Relaxed point defects in ScSi (I41/amd)

Each is one defect in a periodic cell, named by the atoms that it adds and removes. Nearby atoms may have rearranged, and its site needn't be the most stable one. Unless it was free, the lattice is the bulk crystal's, which may come from another functional.

One Sc vacancy (Sc35Si36), relaxed in r2SCAN:
71
Lattice="11.428 0 0 -5.714 -5.714 9.9365 0 -22.856 19.873" pbc="T T T"
Sc 5.714 -0.957 1.407
Sc 1.899 -0.939 1.409
Sc 9.529 -0.939 1.409
Sc 0 -2.862 3.571
Sc 3.791 -2.848 3.566
Sc 7.637 -2.848 3.566
Si 1.902 -4.762 4.182
Si 5.714 -4.762 4.181
Si 9.526 -4.762 4.182
Si 0 -4.762 5.743
Si 3.803 -4.762 5.741
Si 7.625 -4.762 5.741
Sc 1.891 -6.67 6.37
Sc 5.714 -6.654 6.366
Sc 9.537 -6.67 6.37
Sc 0 -8.568 8.53
Sc 3.814 -8.568 8.531
Sc 7.614 -8.568 8.531
Si 5.714 -10.476 9.146
Si 5.714 -6.662 9.146
Si 1.907 -10.476 9.153
Si 9.521 -10.476 9.153
Si -1.907 -6.665 9.157
Si 1.907 -6.665 9.157
Si -1.912 -8.569 10.72
Si 1.912 -8.569 10.72
Si 5.714 -8.554 10.732
Sc 0 -10.476 11.337
Sc 3.817 -10.476 11.332
Sc 7.611 -10.476 11.332
Sc -1.923 -12.389 13.502
Sc 1.923 -12.389 13.502
Sc 5.714 -12.376 13.508
Si 0 -14.276 14.123
Si 3.828 -14.349 14.146
Si 7.6 -14.349 14.146
Si -1.905 -14.268 15.682
Si 1.905 -14.268 15.682
Si 5.714 -14.311 15.672
Sc 0 -16.19 16.317
Sc 3.787 -16.19 16.299
Sc 7.641 -16.19 16.299
Sc -1.9 -18.098 18.468
Sc 1.9 -18.098 18.468
Sc 5.714 -18.097 18.466
Si 0 -20.003 19.083
Si 3.807 -20 19.094
Si 7.621 -20 19.094
Si 0 -21.904 20.613
Si 3.813 -21.904 20.659
Si 7.615 -21.904 20.659
Si -3.802 -18.096 20.656
Si 0 -18.111 20.668
Si 3.802 -18.096 20.656
Sc -1.899 -20.012 21.282
Sc 1.899 -20.012 21.282
Sc 5.714 -19.994 21.28
Sc -3.843 -21.904 23.447
Sc 3.843 -21.904 23.447
Si 5.714 -23.817 24.059
Si -1.886 -23.744 24.083
Si 1.886 -23.744 24.083
Si -3.809 -23.825 25.619
Si 0 -23.782 25.608
Si 3.809 -23.825 25.619
Sc -1.891 -25.709 26.243
Sc 1.891 -25.709 26.243
Sc 5.714 -25.725 26.239
Sc -3.804 -27.618 28.396
Sc 0 -27.618 28.41
Sc 3.804 -27.618 28.396

One Si vacancy (Sc36Si35, net moment 1.7 μB), relaxed in r2SCAN:
71
Lattice="11.428 0 0 -5.714 -5.714 9.9365 0 -22.856 19.873" pbc="T T T"
Sc 1.856 -0.98 1.407
Sc 9.572 -0.98 1.407
Sc 5.714 -0.935 1.394
Sc 0 -2.866 3.557
Sc 3.808 -2.854 3.566
Sc 7.62 -2.854 3.566
Si 1.91 -4.762 4.201
Si 5.714 -4.762 4.189
Si 9.518 -4.762 4.201
Si 0 -4.762 5.759
Si 3.818 -4.762 5.765
Si 7.61 -4.762 5.765
Sc 1.913 -6.664 6.378
Sc 5.714 -6.683 6.386
Sc 9.515 -6.664 6.378
Sc 0 -8.556 8.542
Sc 3.82 -8.577 8.524
Sc 7.608 -8.577 8.524
Si 5.714 -10.476 9.133
Si 1.905 -10.476 9.159
Si 9.523 -10.476 9.159
Si -1.924 -6.662 9.156
Si 1.924 -6.662 9.156
Si 5.714 -6.707 9.193
Si -1.91 -8.565 10.714
Si 1.91 -8.565 10.714
Si 5.714 -8.601 10.695
Sc 0 -10.476 11.343
Sc 3.808 -10.476 11.344
Sc 7.62 -10.476 11.344
Sc -1.906 -12.384 13.502
Sc 1.906 -12.384 13.502
Sc 5.714 -12.371 13.493
Si 0 -14.29 14.116
Si 3.817 -14.28 14.123
Si 7.611 -14.28 14.123
Si -1.904 -14.289 15.679
Si 1.904 -14.289 15.679
Si 5.714 -14.275 15.699
Sc 0 -16.19 16.299
Sc 3.818 -16.19 16.305
Sc 7.61 -16.19 16.305
Sc -1.894 -18.088 18.46
Sc 1.894 -18.088 18.46
Sc 5.714 -18.11 18.479
Si 0 -19.958 19.129
Si 3.79 -20.004 19.092
Si 7.638 -20.004 19.092
Si 0 -18.064 20.632
Si 3.75 -21.904 20.659
Si 7.678 -21.904 20.659
Si -3.804 -18.1 20.651
Si 3.804 -18.1 20.651
Sc -1.856 -19.971 21.28
Sc 1.856 -19.971 21.28
Sc 5.714 -20.017 21.267
Sc -3.788 -21.904 23.43
Sc 3.788 -21.904 23.43
Sc 0 -21.904 23.484
Si -1.897 -23.813 24.059
Si 1.897 -23.813 24.059
Si 5.714 -23.804 24.053
Si -3.81 -23.805 25.616
Si 0 -23.818 25.635
Si 3.81 -23.805 25.616
Sc -1.913 -25.715 26.251
Sc 1.913 -25.715 26.251
Sc 5.714 -25.697 26.259
Sc -3.883 -27.618 28.449
Sc 0 -27.618 28.421
Sc 3.883 -27.618 28.449
